Relaxed structures from a DFT study of interstitial N next to interstitial N in GaN (P63mc)

They can include metastable forms and reference structures, such as a clean host or a free molecule. Learned potentials proposed many of the starting structures, and made any amorphous part.

A periodic cell (Ga150N152, charge +2), relaxed in r2SCAN:
302
Lattice="15.919 0 0 -7.9595 13.7863 0 0 0 15.5531" pbc="T T T"
Ga 6.417 1.841 -0.001
Ga 9.494 1.847 -0.001
Ga 12.514 1.842 0.007
Ga 4.775 4.614 0.004
Ga 7.942 4.61 -0.001
Ga -1.706 4.784 0.007
Ga -3.221 7.398 -0.001
Ga 6.358 7.358 -0.001
Ga 9.53 7.36 -0.001
Ga -4.753 10.066 -0.001
Ga 7.943 10.101 0.004
Ga -3.136 12.839 0.011
N 0.841 1.352 0.135
Ga 3.418 1.874 0.057
Ga -6.282 12.645 0.057
N 0.73 1.416 1.409
N -0.415 2.077 1.745
N 9.536 1.85 1.95
N 12.645 1.86 1.949
N 1.581 4.564 1.949
N 11.113 4.612 1.947
N -1.656 4.662 1.949
N 0 7.344 1.95
N -3.202 7.359 1.95
N 1.601 10.105 1.95
N 3.191 12.871 1.95
N 6.39 12.892 1.949
N 3.345 1.831 1.984
N 6.422 1.845 1.95
N 4.769 4.595 1.956
N 7.947 4.606 1.951
N 3.182 7.347 1.951
N 6.36 7.357 1.951
N 9.536 7.358 1.951
N -4.755 10.059 1.95
N -1.58 10.095 1.952
N 4.779 10.113 1.951
N 7.957 10.115 1.956
N -6.281 12.731 1.984
N -3.149 12.847 1.966
N 0.019 12.864 1.952
Ga 4.91 0.889 2.632
Ga 7.983 0.91 2.606
Ga 11.087 0.913 2.613
Ga 14.163 0.895 2.626
Ga 3.197 3.676 2.621
Ga 6.37 3.681 2.599
Ga 9.53 3.685 2.596
Ga 12.688 3.703 2.6
Ga -0.062 3.83 2.626
Ga 1.597 6.438 2.592
Ga 4.776 6.436 2.597
Ga 7.949 6.439 2.595
Ga 11.125 6.447 2.596
Ga -1.615 6.485 2.613
Ga -3.165 9.175 2.606
Ga 0.015 9.186 2.594
Ga 3.188 9.188 2.594
Ga 6.365 9.189 2.597
Ga 9.548 9.186 2.599
Ga -4.683 11.846 2.632
Ga -1.552 11.925 2.601
Ga 1.604 11.937 2.594
Ga 4.774 11.941 2.592
Ga 7.966 11.936 2.621
Ga 1.979 0.695 2.698
N 1.619 0.903 4.543
N 14.319 0.924 4.54
N -0.008 3.68 4.54
N 6.364 3.673 4.549
N 9.544 3.678 4.545
N 12.727 3.681 4.545
N 1.592 6.425 4.541
N 4.775 6.431 4.546
N 7.955 6.436 4.546
N 11.138 6.439 4.545
N 0.007 9.186 4.544
N 3.188 9.188 4.543
N 6.369 9.192 4.546
N 9.553 9.195 4.549
N 1.6 11.944 4.544
N 4.783 11.952 4.541
N 4.796 0.906 4.57
N 7.965 0.914 4.554
N 11.138 0.918 4.555
N 3.182 3.67 4.56
N -1.594 6.438 4.555
N -3.177 9.189 4.554
N -4.755 11.937 4.57
N -1.578 11.94 4.551
N 7.964 11.953 4.56
Ga 0.002 1.837 5.163
Ga 3.216 1.844 5.219
Ga 6.385 1.841 5.206
Ga 9.547 1.844 5.195
Ga 12.719 1.848 5.199
Ga -1.609 4.604 5.199
Ga 1.595 4.598 5.199
Ga 4.781 4.6 5.194
Ga 7.954 4.6 5.188
Ga 11.128 4.604 5.186
Ga -3.191 7.353 5.195
Ga 0.004 7.353 5.189
Ga 3.185 7.352 5.186
Ga 6.365 7.354 5.189
Ga 9.544 7.354 5.188
Ga -4.77 10.093 5.206
Ga -1.581 10.102 5.193
Ga 1.597 10.106 5.186
Ga 4.777 10.108 5.186
Ga 7.958 10.103 5.194
Ga -6.357 12.836 5.219
Ga -3.16 12.853 5.212
Ga 0.012 12.861 5.193
Ga 3.185 12.863 5.189
Ga 6.367 12.863 5.199
N 0.006 1.834 7.118
N 9.549 1.842 7.141
N 12.736 1.839 7.142
N -1.593 4.594 7.142
N 1.588 4.59 7.145
N 4.773 4.595 7.142
N 7.954 4.599 7.138
N 11.135 4.6 7.132
N -3.189 7.353 7.141
N 0.001 7.352 7.136
N 3.182 7.351 7.135
N 6.363 7.355 7.139
N 9.545 7.356 7.138
N -1.589 10.107 7.141
N 1.594 10.109 7.136
N 4.776 10.112 7.135
N 7.958 10.112 7.142
N 0.004 12.866 7.141
N 3.185 12.866 7.136
N 6.37 12.872 7.145
N 3.185 1.834 7.156
N 6.368 1.84 7.15
N -4.777 10.108 7.15
N -6.363 12.868 7.156
N -3.178 12.864 7.156
Ga 1.59 0.92 7.791
Ga 4.783 0.915 7.791
Ga 7.961 0.916 7.78
Ga 11.136 0.916 7.772
Ga 14.33 0.924 7.78
Ga -0.003 3.671 7.78
Ga 3.186 3.678 7.785
Ga 6.367 3.68 7.783
Ga 9.544 3.681 7.776
Ga 12.723 3.683 7.769
Ga -1.593 6.441 7.772
Ga 1.591 6.437 7.775
Ga 4.773 6.435 7.779
Ga 7.954 6.436 7.778
Ga 11.135 6.437 7.776
Ga -3.181 9.19 7.78
Ga 0.004 9.19 7.777
Ga 3.184 9.19 7.775
Ga 6.365 9.191 7.779
Ga 9.547 9.189 7.783
Ga -4.769 11.943 7.791
Ga -1.583 11.942 7.784
Ga 1.594 11.945 7.777
Ga 4.773 11.946 7.775
Ga 7.959 11.945 7.785
N 4.772 0.918 9.742
N 7.954 0.917 9.729
N 11.131 0.917 9.72
N 14.326 0.927 9.743
N -0.008 3.673 9.743
N 3.183 3.672 9.737
N 6.362 3.679 9.733
N 9.541 3.682 9.726
N 12.718 3.686 9.714
N -1.597 6.445 9.72
N 1.59 6.436 9.725
N 4.771 6.433 9.732
N 7.953 6.437 9.73
N 11.133 6.439 9.726
N -3.185 9.196 9.729
N 0.001 9.191 9.727
N 3.183 9.191 9.726
N 6.365 9.194 9.732
N 9.546 9.194 9.733
N -1.589 11.946 9.732
N 1.592 11.946 9.727
N 4.773 11.948 9.725
N -4.777 11.951 9.742
N 7.962 11.951 9.737
N 1.584 0.923 9.753
Ga 12.711 1.851 10.338
Ga -1.616 4.61 10.338
Ga -0.006 1.841 10.388
Ga 3.187 1.839 10.374
Ga 6.369 1.842 10.364
Ga 9.541 1.844 10.356
Ga 1.596 4.604 10.354
Ga 4.774 4.599 10.371
Ga 7.952 4.601 10.367
Ga 11.128 4.604 10.362
Ga -3.194 7.359 10.356
Ga -0.001 7.356 10.361
Ga 3.182 7.356 10.366
Ga 6.362 7.355 10.367
Ga 9.542 7.356 10.367
Ga -4.779 10.106 10.364
Ga -1.589 10.108 10.365
Ga 1.592 10.109 10.364
Ga 4.772 10.11 10.366
Ga 7.956 10.109 10.371
Ga -6.367 12.864 10.374
Ga -3.177 12.863 10.368
Ga 0.003 12.866 10.365
Ga 3.18 12.866 10.361
Ga 6.363 12.859 10.354
N 3.184 1.83 12.347
N 6.367 1.844 12.316
N 9.531 1.849 12.306
N 12.691 1.86 12.286
N -1.633 4.623 12.286
N 1.602 4.605 12.31
N 4.766 4.594 12.329
N 7.946 4.603 12.321
N 11.122 4.608 12.319
N -3.203 7.364 12.306
N -0.002 7.353 12.315
N 3.18 7.355 12.32
N 6.359 7.357 12.321
N 9.538 7.361 12.321
N -4.781 10.107 12.316
N -1.59 10.108 12.318
N 1.593 10.109 12.317
N 4.771 10.111 12.32
N 7.955 10.119 12.329
N -6.361 12.87 12.347
N -3.175 12.862 12.322
N 0.003 12.866 12.318
N 3.182 12.868 12.315
N 6.364 12.853 12.31
N -0.014 1.846 12.402
Ga 1.603 0.913 12.936
Ga 4.799 0.908 12.947
Ga 7.955 0.916 12.946
Ga 11.107 0.92 12.933
Ga 14.246 0.898 12.879
Ga 12.708 3.692 12.937
Ga -0.023 3.757 12.879
Ga -1.611 6.464 12.933
Ga -3.184 9.196 12.946
Ga -4.754 11.933 12.947
Ga 3.181 3.677 12.96
Ga 6.362 3.679 12.958
Ga 9.533 3.682 12.952
Ga 1.591 6.446 12.957
Ga 4.77 6.438 12.956
Ga 7.949 6.439 12.956
Ga 11.129 6.446 12.952
Ga 0.003 9.193 12.954
Ga 3.182 9.192 12.957
Ga 6.361 9.193 12.956
Ga 9.546 9.194 12.958
Ga -1.579 11.94 12.957
Ga 1.592 11.944 12.954
Ga 4.765 11.942 12.957
Ga 7.958 11.949 12.96
N 14.052 0.887 14.82
N -0.11 3.93 14.82
N 4.857 0.885 14.901
N 7.953 0.903 14.898
N 11.03 0.898 14.886
N 3.165 3.654 14.928
N 6.354 3.676 14.916
N 9.528 3.682 14.909
N 12.716 3.687 14.914
N 1.592 6.434 14.915
N 4.768 6.435 14.911
N 7.946 6.441 14.911
N -1.631 6.541 14.886
N 11.126 6.45 14.909
N -3.174 9.203 14.898
N 0.012 9.194 14.907
N 3.186 9.189 14.911
N 6.362 9.196 14.911
N 9.545 9.203 14.916
N -4.706 11.895 14.901
N -1.566 11.933 14.911
N 1.595 11.936 14.907
N 4.775 11.947 14.915
N 7.969 11.975 14.928
N 1.844 0.773 15.022
Ga -0.77 2.282 15.312
Ga 0.003 7.371 15.547
Ga 1.598 10.106 15.55
Ga 3.169 12.855 15.547
Ga 1.576 4.604 15.551
Ga 11.099 4.621 15.551
Ga 3.182 7.358 15.551
Ga -1.577 10.101 15.551
Ga 4.77 10.109 15.551
Ga 0.014 12.858 15.551
Ga 6.352 12.876 15.551

A periodic cell (Ga150N152, charge +1, net moment 1 μB), relaxed in r2SCAN:
302
Lattice="15.919 0 0 -7.9595 13.7863 0 0 0 15.5531" pbc="T T T"
Ga 6.359 1.85 0
Ga 9.53 1.853 -0.001
Ga -0.129 2.031 0.002
Ga -1.635 4.649 0
Ga 7.947 4.602 0
Ga 11.118 4.609 0.001
Ga -3.168 7.325 0.003
Ga 6.365 7.359 -0.001
Ga 9.536 7.354 0.007
Ga -1.551 10.085 0.009
Ga 7.958 10.139 0.006
Ga -2.983 12.881 0.035
Ga 0.049 12.868 0
Ga 3.137 12.877 -0.001
Ga 6.178 12.881 0.004
Ga -4.706 9.95 0.062
N -5.39 12.598 0.157
N -5.707 12.314 1.443
N -6.815 13.11 1.767
N 3.171 1.803 1.942
N -0.073 1.91 1.947
N 12.697 1.858 1.948
N 1.591 4.584 1.949
N 6.254 12.892 1.949
N 6.357 1.833 1.953
N 9.534 1.848 1.951
N -1.611 4.599 1.951
N 4.772 4.588 1.951
N 7.948 4.598 1.952
N 11.124 4.601 1.952
N -3.155 7.286 1.953
N 0.016 7.333 1.954
N 3.193 7.346 1.95
N 6.369 7.356 1.953
N 9.546 7.355 1.959
N -4.659 9.932 2.001
N -1.547 10.081 1.967
N 1.614 10.104 1.953
N 4.781 10.113 1.952
N 7.975 10.133 1.957
N -3.024 12.843 1.975
N 0.053 12.871 1.952
N 3.161 12.879 1.95
Ga 4.78 0.897 2.603
Ga 7.956 0.92 2.595
Ga 11.118 0.927 2.594
Ga 14.278 0.946 2.593
Ga 1.527 1.039 2.601
Ga -0.024 3.72 2.609
Ga 3.186 3.667 2.584
Ga 6.363 3.672 2.593
Ga 9.538 3.682 2.594
Ga 12.714 3.69 2.594
Ga -1.569 6.411 2.607
Ga 1.609 6.423 2.592
Ga 4.781 6.428 2.592
Ga 7.957 6.432 2.595
Ga 11.141 6.431 2.598
Ga -3.081 9.077 2.635
Ga 0.043 9.165 2.6
Ga 3.198 9.178 2.593
Ga 6.371 9.188 2.591
Ga 9.569 9.187 2.613
Ga -1.47 11.915 2.625
Ga 1.611 11.938 2.605
Ga 4.714 11.943 2.61
Ga 7.799 11.943 2.608
Ga -4.421 11.719 2.676
N 1.584 0.922 4.534
N 7.955 0.913 4.547
N 11.134 0.919 4.545
N 14.317 0.923 4.543
N 3.184 3.665 4.537
N 6.366 3.671 4.544
N 9.545 3.678 4.546
N 12.729 3.681 4.545
N 1.601 6.426 4.544
N 4.78 6.429 4.543
N 7.96 6.433 4.547
N 3.193 9.184 4.545
N 6.374 9.192 4.544
N -4.747 11.924 4.543
N 7.947 11.95 4.537
N 4.772 0.907 4.551
N -0.002 3.68 4.554
N -1.582 6.428 4.556
N 11.145 6.437 4.55
N -3.154 9.171 4.578
N 0.018 9.179 4.552
N 9.556 9.193 4.56
N -1.569 11.931 4.569
N 1.597 11.941 4.555
N 4.767 11.946 4.556
Ga -0.013 1.841 5.19
Ga 3.184 1.833 5.188
Ga 6.367 1.837 5.187
Ga 9.544 1.841 5.186
Ga 12.721 1.845 5.183
Ga -1.598 4.593 5.194
Ga 1.597 4.592 5.184
Ga 4.776 4.591 5.182
Ga 7.955 4.595 5.187
Ga 11.135 4.597 5.187
Ga -3.176 7.333 5.208
Ga 0.012 7.343 5.192
Ga 3.19 7.347 5.185
Ga 9.55 7.348 5.191
Ga 6.369 7.351 5.185
Ga -4.761 10.077 5.211
Ga -1.566 10.094 5.211
Ga 1.605 10.103 5.192
Ga 4.778 10.105 5.188
Ga 7.96 10.108 5.192
Ga -6.365 12.862 5.15
Ga -3.156 12.865 5.208
Ga 0.015 12.867 5.202
Ga 3.179 12.871 5.195
Ga 6.354 12.874 5.193
N -0.002 1.836 7.137
N 3.181 1.832 7.139
N 6.364 1.837 7.138
N 9.545 1.841 7.137
N 12.725 1.843 7.131
N -1.597 4.595 7.14
N 1.594 4.594 7.133
N 4.774 4.594 7.133
N 7.954 4.597 7.139
N 11.136 4.598 7.138
N 0.004 7.349 7.142
N 3.186 7.351 7.136
N 6.368 7.354 7.136
N 9.55 7.355 7.142
N 1.597 10.108 7.142
N 4.777 10.109 7.137
N 7.962 10.115 7.143
N -6.361 12.862 7.112
N -3.181 12.861 7.15
N 0.002 12.868 7.149
N 3.181 12.871 7.141
N 6.367 12.868 7.139
N -3.184 7.348 7.153
N -4.77 10.108 7.153
N -1.584 10.105 7.157
Ga 1.589 0.911 7.773
Ga 4.777 0.917 7.78
Ga 7.957 0.922 7.78
Ga 11.136 0.924 7.775
Ga 14.315 0.925 7.764
Ga -0.001 3.681 7.768
Ga 3.183 3.676 7.771
Ga 6.364 3.676 7.776
Ga 9.545 3.679 7.777
Ga 12.727 3.679 7.775
Ga -1.589 6.432 7.781
Ga 1.597 6.431 7.777
Ga 4.777 6.432 7.775
Ga 7.957 6.435 7.779
Ga 11.139 6.433 7.784
Ga -3.177 9.186 7.79
Ga 0.01 9.185 7.785
Ga 3.187 9.187 7.778
Ga 6.367 9.191 7.775
Ga 9.552 9.189 7.783
Ga -4.777 11.948 7.785
Ga -1.586 11.944 7.789
Ga 1.593 11.945 7.78
Ga 4.771 11.946 7.772
Ga 7.964 11.953 7.776
N 1.584 0.917 9.736
N 4.775 0.915 9.731
N 7.954 0.922 9.73
N 11.132 0.925 9.725
N 14.307 0.929 9.709
N -0.006 3.69 9.715
N 3.182 3.679 9.722
N 6.363 3.677 9.729
N 9.544 3.681 9.729
N 12.724 3.683 9.725
N -1.593 6.44 9.729
N 1.594 6.434 9.728
N 4.776 6.435 9.727
N 7.957 6.439 9.732
N 11.137 6.438 9.734
N -3.185 9.195 9.741
N 0.004 9.189 9.734
N 3.185 9.19 9.729
N 6.367 9.193 9.726
N 9.555 9.195 9.735
N -1.594 11.947 9.74
N 1.588 11.946 9.729
N 4.766 11.948 9.72
N -4.782 11.953 9.746
N 7.961 11.958 9.74
Ga -0.025 1.853 10.332
Ga 6.348 12.881 10.341
Ga 3.188 1.845 10.351
Ga 6.364 1.841 10.369
Ga 9.542 1.844 10.367
Ga 12.719 1.848 10.361
Ga -1.603 4.602 10.357
Ga 1.59 4.598 10.361
Ga 4.773 4.598 10.366
Ga 7.953 4.6 10.367
Ga 11.133 4.601 10.368
Ga -3.187 7.352 10.367
Ga 0.003 7.351 10.367
Ga 3.185 7.353 10.366
Ga 6.365 7.355 10.368
Ga 9.547 7.356 10.374
Ga -4.774 10.111 10.378
Ga -1.586 10.107 10.371
Ga 1.595 10.109 10.367
Ga 4.774 10.111 10.363
Ga 7.957 10.107 10.358
Ga -6.368 12.871 10.392
Ga -3.182 12.866 10.376
Ga 0.001 12.871 10.365
Ga 3.175 12.873 10.358
N 3.193 1.85 12.303
N 6.359 1.839 12.324
N 9.536 1.848 12.32
N -0.05 1.872 12.274
N 12.71 1.854 12.316
N -1.614 4.611 12.305
N 1.589 4.596 12.315
N 4.772 4.6 12.319
N 7.95 4.603 12.32
N 11.127 4.607 12.321
N -3.191 7.354 12.317
N 0.002 7.351 12.319
N 3.185 7.353 12.318
N 6.364 7.359 12.322
N 9.546 7.366 12.329
N -4.769 10.116 12.342
N -1.583 10.105 12.323
N 1.596 10.11 12.319
N 4.776 10.114 12.317
N 7.958 10.104 12.312
N -3.18 12.86 12.339
N 0.003 12.874 12.314
N 3.167 12.879 12.307
N 6.329 12.892 12.288
N -6.373 12.881 12.395
Ga 14.298 0.939 12.939
Ga 1.561 1.006 12.878
Ga -0.022 3.708 12.936
Ga -1.595 6.442 12.95
Ga 1.59 11.947 12.95
Ga 7.893 11.939 12.894
Ga 4.747 11.953 12.937
Ga 4.772 0.917 12.958
Ga 7.952 0.922 12.959
Ga 11.124 0.927 12.953
Ga 3.182 3.685 12.961
Ga 6.361 3.68 12.957
Ga 9.539 3.684 12.958
Ga 12.719 3.692 12.953
Ga 1.595 6.435 12.956
Ga 4.775 6.436 12.959
Ga 7.954 6.44 12.959
Ga 11.137 6.442 12.962
Ga -3.168 9.182 12.959
Ga 0.011 9.185 12.96
Ga 3.186 9.189 12.957
Ga 6.363 9.192 12.962
Ga 9.553 9.2 12.969
Ga -4.759 11.943 12.974
Ga -1.568 11.939 12.952
N 1.448 1.221 14.796
N 7.724 11.939 14.829
N 4.762 0.899 14.918
N 7.946 0.919 14.915
N 11.115 0.927 14.909
N 14.289 0.942 14.91
N 3.184 3.673 14.915
N 6.36 3.678 14.911
N 9.535 3.686 14.911
N 12.712 3.699 14.909
N -0.05 3.797 14.885
N 1.605 6.437 14.908
N 4.781 6.434 14.912
N 7.954 6.44 14.913
N 11.135 6.448 14.918
N -1.587 6.454 14.899
N -3.125 9.145 14.908
N 0.028 9.175 14.913
N 3.191 9.181 14.909
N 6.373 9.2 14.918
N 9.556 9.215 14.932
N -1.494 11.915 14.901
N 1.595 11.935 14.9
N 4.68 11.935 14.888
N -4.506 11.787 14.995
Ga -7.057 13.317 15.336
Ga 3.152 1.82 15.54
Ga 1.593 4.607 15.545
Ga 4.77 4.597 15.55
Ga 3.191 7.35 15.55
Ga 4.768 10.105 15.549
Ga 12.685 1.867 15.55
Ga 0.013 7.344 15.551
Ga 1.607 10.103 15.551

A periodic cell (Ga150N152), relaxed in r2SCAN:
302
Lattice="15.919 0 0 -7.9595 13.7863 0 0 0 15.5531" pbc="T T T"
Ga 9.536 1.839 0.001
Ga 7.949 4.594 0
Ga 9.544 7.353 0.002
Ga -1.589 10.116 0.008
Ga 1.596 10.111 0.001
Ga 4.778 10.116 -0.001
Ga -0.007 12.862 0.004
Ga 6.352 12.882 0.004
Ga -3.233 12.862 0.066
N -5.019 13.353 0.889
N 12.705 1.854 1.948
N -0.102 1.953 1.925
N -1.627 4.628 1.944
N 1.586 4.603 1.949
N -3.179 7.328 1.947
N -5.564 12.848 1.876
N 3.185 12.877 1.947
N 3.149 1.848 1.976
N 6.357 1.833 1.955
N 9.54 1.846 1.954
N 4.777 4.597 1.951
N 7.953 4.598 1.954
N 11.127 4.602 1.951
N 0.011 7.338 1.951
N 3.193 7.349 1.951
N 6.37 7.351 1.95
N 9.551 7.365 1.958
N -4.716 10.06 1.955
N -1.546 10.076 1.969
N 1.614 10.102 1.958
N 4.783 10.108 1.955
N 7.967 10.115 1.955
N 0.09 12.869 1.955
N 6.286 12.878 1.956
N -6.89 13.123 1.96
N -2.919 12.804 2.072
Ga 4.783 0.88 2.608
Ga 7.957 0.915 2.592
Ga 11.127 0.924 2.59
Ga 14.289 0.935 2.583
Ga 1.458 1.136 2.649
Ga 3.186 3.691 2.589
Ga 6.364 3.67 2.588
Ga 9.542 3.679 2.591
Ga 12.718 3.688 2.587
Ga -0.04 3.751 2.59
Ga -1.589 6.44 2.594
Ga 1.604 6.433 2.59
Ga 4.781 6.43 2.59
Ga 7.961 6.434 2.591
Ga 11.138 6.434 2.591
Ga -3.127 9.131 2.595
Ga 0.038 9.164 2.598
Ga 3.199 9.181 2.594
Ga 6.37 9.179 2.59
Ga 9.57 9.203 2.603
Ga 1.638 11.94 2.6
Ga 4.739 11.946 2.598
Ga -1.405 11.898 2.658
Ga 7.8 11.904 2.666
Ga -4.343 11.74 2.801
N 7.962 0.911 4.549
N 11.139 0.917 4.545
N 14.322 0.92 4.541
N -0.006 3.687 4.545
N 3.186 3.678 4.545
N 6.368 3.673 4.543
N 9.549 3.676 4.545
N 12.731 3.68 4.541
N -1.585 6.435 4.547
N 1.6 6.431 4.544
N 4.78 6.43 4.543
N 7.961 6.431 4.544
N 11.146 6.433 4.545
N 3.195 9.184 4.548
N 6.373 9.184 4.545
N 1.58 0.94 4.568
N 4.777 0.91 4.566
N -3.166 9.181 4.555
N 0.021 9.177 4.553
N 9.561 9.19 4.557
N -1.536 11.921 4.608
N 1.613 11.939 4.555
N 4.775 11.944 4.552
N 7.941 11.926 4.594
N -4.723 11.913 4.651
Ga 3.191 1.843 5.19
Ga 6.374 1.838 5.185
Ga 9.549 1.839 5.185
Ga 12.726 1.843 5.178
Ga -0.022 1.853 5.202
Ga -1.599 4.6 5.186
Ga 1.594 4.596 5.182
Ga 4.779 4.594 5.182
Ga 7.958 4.593 5.184
Ga 11.139 4.595 5.184
Ga -3.178 7.341 5.191
Ga 0.011 7.344 5.191
Ga 3.19 7.348 5.186
Ga 6.369 7.347 5.185
Ga 9.552 7.344 5.184
Ga -4.762 10.064 5.243
Ga -1.566 10.086 5.212
Ga 1.606 10.103 5.194
Ga 4.781 10.106 5.188
Ga 7.96 10.09 5.207
Ga -6.364 12.863 5.157
Ga -3.123 12.871 5.235
Ga 0.037 12.867 5.215
Ga 3.191 12.868 5.194
Ga 6.354 12.873 5.201
N -0.009 1.844 7.143
N 3.187 1.84 7.139
N 6.375 1.84 7.137
N 9.55 1.84 7.138
N 12.727 1.842 7.13
N -1.598 4.598 7.135
N 1.592 4.598 7.131
N 4.778 4.596 7.134
N 7.958 4.595 7.136
N 11.139 4.595 7.136
N -3.183 7.346 7.14
N 0.004 7.348 7.142
N 9.551 7.345 7.135
N 3.187 7.351 7.139
N 6.368 7.35 7.137
N 1.598 10.108 7.146
N 4.778 10.108 7.139
N -6.362 12.866 7.119
N 3.187 12.869 7.144
N 6.363 12.87 7.145
N -4.77 10.091 7.174
N -1.582 10.097 7.157
N 7.961 10.1 7.151
N -3.163 12.866 7.169
N 0.017 12.87 7.159
Ga 1.591 0.92 7.76
Ga 4.785 0.926 7.776
Ga 7.963 0.922 7.787
Ga 11.14 0.921 7.779
Ga 14.314 0.923 7.77
Ga -0.002 3.688 7.769
Ga 3.185 3.682 7.769
Ga 6.368 3.677 7.777
Ga 9.549 3.676 7.777
Ga 12.73 3.678 7.775
Ga -1.59 6.433 7.78
Ga 1.596 6.433 7.779
Ga 4.777 6.431 7.778
Ga 7.958 6.43 7.778
Ga 11.142 6.43 7.779
Ga -3.169 9.177 7.792
Ga 0.011 9.184 7.79
Ga 3.188 9.188 7.782
Ga 6.364 9.185 7.782
Ga 9.547 9.176 7.785
Ga -4.771 11.947 7.77
Ga -1.571 11.939 7.789
Ga 1.602 11.945 7.792
Ga 4.773 11.945 7.78
Ga 7.961 11.948 7.763
N 1.585 0.93 9.712
N 4.781 0.925 9.717
N 7.957 0.919 9.736
N 11.136 0.921 9.73
N 14.308 0.923 9.712
N -0.006 3.696 9.713
N 3.182 3.689 9.716
N 6.365 3.678 9.729
N 9.547 3.677 9.73
N 12.729 3.68 9.726
N -1.593 6.438 9.73
N 1.593 6.437 9.73
N 4.776 6.435 9.73
N 7.956 6.432 9.73
N 11.14 6.435 9.731
N -3.173 9.184 9.732
N 0.004 9.19 9.739
N 3.185 9.19 9.733
N 6.362 9.188 9.73
N 9.543 9.181 9.725
N -4.777 11.947 9.722
N -1.582 11.942 9.732
N 1.592 11.946 9.74
N 4.768 11.945 9.728
N 7.952 11.948 9.716
Ga 3.192 1.849 10.336
Ga -0.024 1.855 10.322
Ga -4.776 10.094 10.337
Ga -6.375 12.874 10.338
Ga -3.173 12.872 10.344
Ga 6.357 12.873 10.348
Ga 6.367 1.841 10.373
Ga 9.546 1.84 10.373
Ga 12.724 1.843 10.367
Ga -1.6 4.602 10.364
Ga 1.591 4.599 10.364
Ga 4.774 4.597 10.37
Ga 7.955 4.595 10.371
Ga 11.137 4.597 10.369
Ga 9.547 7.348 10.374
Ga -3.186 7.351 10.374
Ga 0 7.353 10.373
Ga 3.184 7.353 10.371
Ga 6.366 7.352 10.372
Ga -1.588 10.109 10.379
Ga 1.594 10.109 10.377
Ga 4.774 10.11 10.372
Ga 7.956 10.105 10.354
Ga 0 12.867 10.38
Ga 3.18 12.87 10.373
N 6.364 1.84 12.32
N 9.541 1.84 12.324
N 12.717 1.846 12.317
N -0.053 1.875 12.256
N 3.199 1.858 12.275
N -1.609 4.609 12.313
N 1.588 4.599 12.315
N 4.773 4.6 12.321
N 7.952 4.597 12.322
N 11.132 4.599 12.321
N -3.19 7.353 12.323
N -0.002 7.356 12.323
N 3.183 7.355 12.323
N 6.365 7.355 12.324
N 9.544 7.351 12.324
N -4.779 10.077 12.273
N -1.594 10.113 12.328
N 1.592 10.11 12.327
N 4.775 10.113 12.323
N 7.956 10.103 12.304
N -6.385 12.888 12.293
N -3.173 12.875 12.283
N -0.006 12.867 12.33
N 3.176 12.871 12.323
N 6.345 12.879 12.297
Ga 1.564 0.997 12.827
Ga -4.761 11.926 12.845
Ga 14.311 0.929 12.943
Ga -0.017 3.696 12.944
Ga 7.927 11.943 12.895
Ga 4.768 0.916 12.955
Ga 7.95 0.919 12.967
Ga 11.131 0.923 12.961
Ga 3.181 3.679 12.961
Ga 6.361 3.674 12.963
Ga 9.542 3.677 12.962
Ga 12.724 3.683 12.957
Ga -1.597 6.442 12.958
Ga 1.591 6.436 12.96
Ga 4.774 6.435 12.962
Ga 7.955 6.432 12.964
Ga 11.137 6.436 12.962
Ga -3.185 9.192 12.959
Ga -0.002 9.194 12.967
Ga 3.183 9.192 12.964
Ga 6.365 9.192 12.962
Ga 9.551 9.192 12.954
Ga 1.585 11.949 12.964
Ga -1.604 11.953 12.978
Ga 4.766 11.952 12.959
N 1.508 1.079 14.733
N -4.786 11.856 14.738
N 4.769 0.921 14.899
N 7.949 0.917 14.92
N 11.127 0.922 14.913
N 14.301 0.929 14.902
N -0.028 3.724 14.895
N 3.177 3.676 14.915
N 6.362 3.676 14.915
N 9.541 3.678 14.914
N 12.721 3.686 14.91
N 1.594 6.44 14.911
N 4.777 6.436 14.914
N 7.955 6.433 14.916
N 11.136 6.437 14.915
N -1.597 6.45 14.908
N -3.178 9.187 14.914
N 0.004 9.193 14.918
N 3.189 9.192 14.916
N 6.374 9.2 14.917
N 9.544 9.185 14.915
N 1.589 11.946 14.913
N -1.606 11.951 14.929
N 4.769 11.952 14.909
N 7.919 11.954 14.856
Ga -6.425 12.991 15.149
Ga 3.146 1.808 15.538
Ga 6.348 1.832 15.548
Ga 12.713 1.848 15.548
Ga -0.047 1.89 15.517
Ga -1.613 4.62 15.545
Ga 1.585 4.599 15.543
Ga 4.768 4.592 15.549
Ga -3.188 7.355 15.546
Ga 0.001 7.355 15.55
Ga 6.367 7.357 15.549
Ga -4.776 10.111 15.527
Ga 7.969 10.129 15.546
Ga 3.176 12.87 15.548
Ga 11.129 4.6 15.551
Ga 3.186 7.354 15.55
